Relaxed structures: Fm-3m NdSb(100) on Fm-3m HfN(100)

1 cell of NdSb(100) on 2 of HfN(100), with [01-1] along [001]; the film is strained by +0.0% and +0.0% in the plane and +0.2% along its normal. The learned potential PET-MAD placed the film on the substrate, for up to three pairs of terminations. DFT then relaxed up to 6 Å on each side of the interface, with the rest of the substrate held and the rest of the film rigid, and the same atoms of each slab alone.

The interface (12 Hf, 12 N, 4 Nd and 4 Sb atoms), relaxed in r2SCAN+rVV10:
32
Lattice="3.192 3.192 0 -3.192 3.192 0 0 0 38.4" pbc="T T F"
N -3.185 3.192 7.163
N 0.007 3.192 7.163
Hf -1.591 1.596 7.364
Hf -1.591 4.788 7.364
N -1.592 1.595 9.502
Hf -3.19 3.191 9.523
Hf 0.002 3.191 9.523
N -1.592 4.787 9.502
N 0 0 11.775
Hf -1.596 1.596 11.775
Hf 1.596 1.596 11.775
N 0 3.192 11.775
N 1.595 1.595 13.993
N 1.595 4.788 13.952
Hf -0.001 3.192 14.056
Hf 3.19 3.192 14.056
Hf 1.593 4.787 16.214
Hf 1.594 1.595 16.3
N -0.002 3.191 16.396
N 3.189 3.191 16.396
N 1.593 4.787 18.343
N 1.593 1.595 18.627
Hf -0.003 3.191 18.621
Hf 3.189 3.191 18.621
Sb 1.59 4.783 21.201
Nd 1.59 1.592 21.416
Nd 1.584 4.779 24.548
Sb 1.584 1.587 24.557
Nd -1.607 4.776 27.726
Sb 1.583 4.778 27.707
Nd 1.586 4.783 30.88
Sb 1.586 1.592 31.044

The strained slab of Fm-3m NdSb(100) alone (4 Nd and 4 Sb atoms), relaxed in r2SCAN+rVV10:
8
Lattice="3.192 3.192 0 -3.192 3.192 0 0 0 23.04" pbc="T T F"
Sb 1.567 4.774 6.699
Nd 1.567 1.581 6.878
Nd 1.567 4.768 9.94
Sb 1.567 1.576 9.987
Sb 1.566 4.762 13.145
Nd 1.568 1.567 13.164
Nd 1.569 4.766 16.319
Sb 1.569 1.575 16.482
